Relaxed structures: F-43m YNiSb(100) on Pm-3m BaSnO3(100)

4 cells of YNiSb(100) on 5 of BaSnO3(100), with [01-1] along [012]; the film is strained by +3.3% and +3.3% in the plane and −1.2% along its normal. The learned potential PET-MAD placed the film on the substrate, for up to three pairs of terminations. DFT then relaxed up to 6 Å on each side of the interface, with the rest of the substrate held and the rest of the film rigid, and the same atoms of each slab alone.

The interface (25 Ba, 28 Ni, 75 O, 28 Sb, 25 Sn and 28 Y atoms), relaxed in r2SCAN+rVV10:
209
Lattice="4.1233 8.2465 0 -8.2465 4.1233 0 0 0 56" pbc="T T F"
O -2.065 2.06 7.205
O -6.188 6.183 7.205
O -2.065 6.183 7.205
O 2.059 6.183 7.205
O -2.065 10.307 7.205
Ba -8.245 4.122 7.33
Ba -4.122 4.122 7.33
Ba 0.001 4.122 7.33
Ba -4.122 8.245 7.33
Ba 0.001 8.245 7.33
Sn -2.063 2.059 9.244
Sn -6.186 6.183 9.244
Sn -2.063 6.183 9.244
Sn 2.061 6.183 9.244
Sn -2.063 10.306 9.244
O 0 2.06 9.266
O -6.184 4.122 9.266
O -2.061 4.122 9.266
O -4.123 6.183 9.266
O 0 6.183 9.266
O -6.184 8.245 9.266
O -2.061 8.245 9.266
O 2.062 8.245 9.266
O -4.123 10.307 9.266
O 0 10.307 9.266
O -2.063 2.062 11.315
Ba -4.126 4.12 11.344
Ba -0.003 4.12 11.344
O -6.186 6.185 11.315
O -2.063 6.185 11.315
O 2.061 6.185 11.315
Ba -4.126 8.244 11.344
Ba -0.002 8.244 11.344
Ba 4.121 8.244 11.344
O -2.063 10.309 11.315
O -4.123 2.062 13.378
Sn -2.062 2.062 13.378
O 0 2.062 13.378
O -6.185 4.123 13.378
O -2.062 4.123 13.378
O 2.062 4.123 13.378
Sn -6.185 6.185 13.378
O -4.123 6.185 13.378
Sn -2.062 6.185 13.378
O 0 6.185 13.378
Sn 2.062 6.185 13.378
O -2.062 8.247 13.378
O 2.062 8.246 13.378
O -4.123 10.308 13.378
Sn -2.062 10.308 13.378
Ba 0 0 15.44
O -2.062 2.062 15.44
Ba -4.123 4.123 15.44
Ba 0 4.123 15.44
O -6.185 6.185 15.44
O -2.062 6.185 15.44
O 2.062 6.185 15.44
Ba -4.123 8.246 15.44
Ba 0 8.246 15.44
O -2.062 10.308 15.44
O -4.123 2.062 17.502
Sn -2.062 2.062 17.502
O 0 2.062 17.502
O -6.185 4.123 17.502
O -2.062 4.123 17.502
O 2.062 4.123 17.502
Sn -6.185 6.185 17.502
O -4.123 6.185 17.502
Sn -2.062 6.185 17.502
O 0 6.185 17.502
Sn 2.062 6.185 17.502
O -2.062 8.247 17.502
O 2.062 8.246 17.502
O -4.123 10.308 17.502
Sn -2.062 10.308 17.502
Ba 0 0 19.563
O -2.062 2.062 19.563
Ba -4.123 4.123 19.563
Ba 0 4.123 19.563
O -6.185 6.185 19.563
O -2.062 6.185 19.563
O 2.062 6.185 19.563
Ba -4.123 8.246 19.563
Ba 0 8.246 19.563
O -2.062 10.308 19.563
Sn -2.062 2.063 21.635
O -6.185 4.125 21.612
O -2.05 4.109 21.622
O 2.028 4.124 21.648
Sn -6.176 6.189 21.62
O -4.118 6.21 21.573
Sn -2.062 6.182 21.641
Sn 2.063 6.19 21.641
O -2.028 8.248 21.649
O 2.05 8.263 21.622
O -4.128 10.285 21.573
Sn -2.071 10.306 21.62
O 0.006 2.047 21.673
O -4.129 2.079 21.673
O 0 6.186 21.662
Ba -4.13 4.137 23.601
Ba -4.123 8.248 23.63
Ba -4.116 12.359 23.602
Ba 0.014 4.149 23.669
O -2.145 6.114 23.727
O -6.013 6.172 23.678
O 2.146 6.259 23.727
Ba -0.013 8.226 23.669
O -2.233 10.326 23.678
O -2.062 2.063 23.754
O -6.184 4.126 25.417
O -0.075 1.985 25.495
O -4.048 2.144 25.497
O -6.156 8.105 25.51
O -2.092 8.394 25.509
O 0.001 6.189 25.64
Sn -6.354 6.102 25.724
Sn -1.892 10.396 25.724
Sn -2.061 2.065 25.832
Sn 1.983 5.942 25.935
Sn -1.982 6.434 25.934
O -1.843 3.728 26.91
O 1.844 8.651 26.912
O -4.832 6.028 27.02
O -3.413 10.474 27.021
Ni -3.393 4.785 27.141
Ni 3.395 7.595 27.141
Y -1.007 4.082 28.913
Y 1.007 8.306 28.915
Sb 0.092 1.033 29.094
Sb -4.213 3.109 29.096
Y -5.159 6.27 29.1
Y -3.085 10.242 29.102
Sb 1.987 5.164 29.162
Sb -1.987 7.224 29.161
Ni -2.061 2.072 30.548
Ni -6.184 4.134 30.654
Ni 0.001 6.195 30.669
Ni -4.123 8.257 30.75
Y -0.021 1.036 32.206
Y -4.1 3.109 32.206
Sb -1.019 4.138 32.165
Y 2.061 5.174 32.237
Sb -5.161 6.197 32.239
Y -2.06 7.218 32.237
Sb 1.021 8.254 32.165
Sb -3.084 10.319 32.239
Ni 1.032 3.103 33.771
Ni -3.091 5.165 33.771
Ni 3.094 7.227 33.771
Ni -1.03 9.288 33.771
Sb 0.001 1.042 35.329
Sb -4.122 3.103 35.329
Y -1.03 4.134 35.329
Sb 2.063 5.165 35.329
Y -5.153 6.196 35.329
Sb -2.061 7.227 35.329
Y 1.032 8.258 35.329
Y -3.091 10.319 35.329
Ni -2.061 2.073 36.888
Ni -6.184 4.134 36.888
Ni 0.001 6.196 36.888
Ni -4.122 8.258 36.888
Y 0.001 1.042 38.446
Y -4.122 3.103 38.446
Sb -1.03 4.134 38.446
Y 2.063 5.165 38.446
Sb -5.153 6.196 38.446
Y -2.061 7.227 38.446
Sb 1.032 8.258 38.446
Sb -3.091 10.319 38.446
Ni 1.032 3.103 40.004
Ni -3.091 5.165 40.004
Ni 3.094 7.227 40.004
Ni -1.03 9.288 40.004
Sb 0.001 1.042 41.563
Sb -4.122 3.103 41.563
Y -1.03 4.134 41.563
Sb 2.063 5.165 41.563
Y -5.153 6.196 41.563
Sb -2.061 7.227 41.563
Y 1.032 8.258 41.563
Y -3.091 10.319 41.563
Ni -2.061 2.073 43.121
Ni -6.184 4.134 43.121
Ni 0.001 6.196 43.121
Ni -4.122 8.258 43.121
Y 0.011 1.039 44.672
Y -4.127 3.11 44.672
Sb -1.03 4.125 44.665
Y 2.058 5.172 44.672
Sb -5.145 6.207 44.664
Y -2.05 7.224 44.672
Sb 1.04 8.268 44.664
Sb -3.092 10.31 44.665
Ni 1.034 3.107 46.208
Ni -3.089 5.169 46.209
Ni 3.096 7.23 46.209
Ni -1.027 9.292 46.208
Y -1.068 4.052 47.748
Y -5.103 6.291 47.744
Y 1.082 8.352 47.744
Y -3.129 10.237 47.748
Sb 0.014 1.044 47.818
Sb -4.125 3.114 47.819
Sb 2.06 5.175 47.819
Sb -2.047 7.229 47.818
Ni -6.182 4.138 48.786
Ni 0.003 6.199 48.786

The strained slab of F-43m YNiSb(100) alone (28 Ni, 28 Sb and 28 Y atoms), relaxed in r2SCAN+rVV10:
84
Lattice="4.1233 8.2465 0 -8.2465 4.1233 0 0 0 34.56" pbc="T T F"
Ni -3.092 5.171 6.993
Ni 3.093 7.233 6.993
Sb -0.002 1.046 7.901
Sb -4.123 3.113 7.901
Sb 2.062 5.175 7.901
Sb -2.064 7.231 7.901
Y -0.936 4.094 7.965
Y -5.252 6.252 7.965
Y 0.933 8.313 7.965
Y -2.998 10.279 7.965
Ni -2.061 2.079 9.527
Ni -6.184 4.141 9.527
Ni 0.001 6.203 9.527
Ni -4.123 8.264 9.527
Y -0.005 1.038 11.045
Y -4.117 3.122 11.045
Sb -1.022 4.138 11.05
Y 2.068 5.184 11.045
Y -2.067 7.223 11.045
Sb -3.083 10.322 11.05
Sb -5.161 6.207 11.05
Sb 1.024 8.269 11.05
Ni 1.033 3.111 12.603
Ni -3.09 5.172 12.603
Ni 3.095 7.234 12.603
Ni -1.028 9.296 12.603
Sb 0.003 1.049 14.162
Sb -4.121 3.111 14.162
Y -1.028 4.141 14.162
Sb 2.064 5.172 14.162
Y -5.152 6.203 14.162
Sb -2.059 7.234 14.162
Y 1.033 8.265 14.162
Y -3.09 10.326 14.162
Ni -2.059 2.08 15.72
Ni -6.182 4.141 15.72
Ni 0.003 6.203 15.72
Ni -4.121 8.265 15.72
Y 0.003 1.049 17.278
Y -4.121 3.111 17.278
Sb -1.028 4.141 17.278
Y 2.064 5.172 17.278
Sb -5.152 6.203 17.278
Y -2.059 7.234 17.278
Sb 1.033 8.265 17.278
Sb -3.09 10.326 17.278
Ni 1.033 3.111 18.837
Ni -3.09 5.172 18.837
Ni 3.095 7.234 18.837
Ni -1.028 9.296 18.837
Sb 0.003 1.049 20.395
Sb -4.121 3.111 20.395
Y -1.028 4.141 20.395
Sb 2.064 5.172 20.395
Y -5.152 6.203 20.395
Sb -2.059 7.234 20.395
Y 1.033 8.265 20.395
Y -3.09 10.326 20.395
Ni -2.059 2.08 21.954
Ni -6.182 4.141 21.954
Ni 0.003 6.203 21.954
Ni -4.121 8.265 21.954
Y 0.013 1.046 23.505
Y -4.126 3.117 23.505
Sb -1.029 4.132 23.498
Y 2.059 5.179 23.505
Sb -5.144 6.214 23.497
Y -2.049 7.231 23.505
Sb 1.041 8.275 23.497
Sb -3.091 10.317 23.498
Ni 1.036 3.114 25.04
Ni -3.087 5.176 25.042
Ni 3.098 7.237 25.042
Ni -1.026 9.299 25.04
Sb 0.016 1.051 26.65
Y -1.066 4.059 26.58
Y -5.102 6.298 26.576
Sb -2.046 7.236 26.65
Y 1.083 8.36 26.576
Y -3.128 10.244 26.58
Sb -4.124 3.121 26.651
Sb 2.061 5.182 26.651
Ni -6.181 4.145 27.618
Ni 0.004 6.207 27.618
